Relaxed structures: Pnma GeSe(001) on P-4m2 AlInP2(001) [zincblende (100)]

3 cells of GeSe(001) on 8 of AlInP2(001), with [010] along [110]; the film is strained by +3.7% and −0.4% in the plane and −0.7% along its normal. The learned potential PET-MAD placed the film on the substrate, for up to three pairs of terminations. DFT then relaxed up to 6 Å on each side of the interface, with the rest of the substrate held and the rest of the film rigid, and the same atoms of each slab alone.

The strained slab of Pnma GeSe(001) alone (60 Ge and 60 Se atoms), relaxed in r2SCAN+rVV10:
120
Lattice="7.9992 7.9992 0 -7.9992 7.9992 0 0 0 36" pbc="T T F"
Ge -4.042 5.807 6.545
Ge -1.375 8.474 6.545
Ge 1.291 11.139 6.545
Se -5.638 7.399 7.738
Se -2.972 10.066 7.737
Se -0.305 12.732 7.737
Se -2.031 6.463 7.967
Se 0.636 9.128 7.967
Se 3.301 11.795 7.967
Ge -0.21 4.646 8.284
Ge 2.457 7.311 8.283
Ge 5.122 9.978 8.284
Ge -4.097 8.525 9.46
Ge -1.43 11.192 9.459
Ge 1.236 13.857 9.459
Se 2.123 2.305 9.942
Se 4.79 4.972 9.942
Se 7.456 7.638 9.942
Se -1.674 3.443 9.987
Se 0.992 6.109 9.987
Se 3.658 8.775 9.987
Ge -3.488 5.25 10.614
Ge -0.822 7.916 10.614
Ge 1.845 10.583 10.614
Ge 0.6 1.161 11.657
Ge 3.267 3.828 11.657
Ge 5.933 6.494 11.657
Se -1.93 6.358 12.303
Se -5.645 7.41 12.343
Se 0.737 9.025 12.303
Se -2.978 10.076 12.343
Se 3.403 11.691 12.303
Se -0.312 12.743 12.343
Ge -0.153 4.585 12.83
Ge 2.514 7.252 12.83
Ge 5.18 9.918 12.83
Ge -4.148 8.583 14.061
Ge -1.481 11.249 14.061
Ge 1.185 13.916 14.061
Se -1.651 3.413 14.546
Se 1.016 6.079 14.546
Se 3.682 8.746 14.546
Se 2.07 2.352 14.618
Se 4.737 5.018 14.618
Se 7.403 7.684 14.618
Ge -3.435 5.173 15.095
Ge -0.768 7.839 15.095
Ge 1.898 10.505 15.095
Ge 0.571 1.179 16.331
Ge 3.237 3.845 16.331
Ge 5.903 6.512 16.331
Se -1.935 6.348 16.81
Se 0.732 9.015 16.81
Se 3.398 11.681 16.81
Se -5.645 7.41 16.883
Se -2.978 10.076 16.883
Se -0.312 12.743 16.883
Ge -0.153 4.585 17.371
Ge 2.514 7.252 17.371
Ge 5.18 9.918 17.371
Ge -4.148 8.583 18.601
Ge -1.481 11.249 18.601
Ge 1.185 13.916 18.601
Se -1.651 3.413 19.086
Se 1.016 6.079 19.086
Se 3.682 8.746 19.086
Se 2.07 2.352 19.158
Se 4.737 5.018 19.158
Se 7.403 7.684 19.158
Ge -3.435 5.173 19.636
Ge -0.768 7.839 19.636
Ge 1.898 10.505 19.636
Ge 0.571 1.179 20.871
Ge 3.237 3.845 20.871
Ge 5.903 6.512 20.871
Se -1.935 6.348 21.351
Se -5.645 7.41 21.424
Se 0.732 9.015 21.351
Se -2.978 10.076 21.424
Se 3.398 11.681 21.351
Se -0.312 12.743 21.424
Ge -0.153 4.585 21.911
Ge 2.514 7.252 21.911
Ge 5.18 9.918 21.911
Ge -4.148 8.583 23.142
Ge -1.481 11.249 23.142
Ge 1.185 13.916 23.142
Se -1.651 3.413 23.627
Se 1.016 6.079 23.627
Se 3.682 8.746 23.627
Se 2.07 2.352 23.699
Se 4.737 5.018 23.699
Se 7.403 7.684 23.699
Ge -3.405 5.162 24.318
Ge -0.739 7.828 24.318
Ge 1.928 10.494 24.318
Ge 0.517 1.239 25.376
Ge 3.183 3.906 25.376
Ge 5.85 6.572 25.376
Se -1.878 6.303 26.022
Se -5.685 7.447 26.02
Se 0.788 8.97 26.022
Se -3.018 10.113 26.02
Se 3.455 11.636 26.022
Se -0.352 12.78 26.02
Ge -0.098 4.519 26.545
Ge 2.568 7.185 26.545
Ge 5.235 9.851 26.545
Ge -4.197 8.627 27.705
Ge -1.531 11.294 27.705
Ge 1.136 13.96 27.705
Se 1.993 2.436 28.102
Se 4.66 5.103 28.102
Se 7.326 7.769 28.102
Se -1.635 3.388 28.252
Se 1.032 6.054 28.252
Se 3.698 8.721 28.252
Ge -0.049 1.813 29.486
Ge 2.618 4.479 29.486
Ge 5.284 7.146 29.486
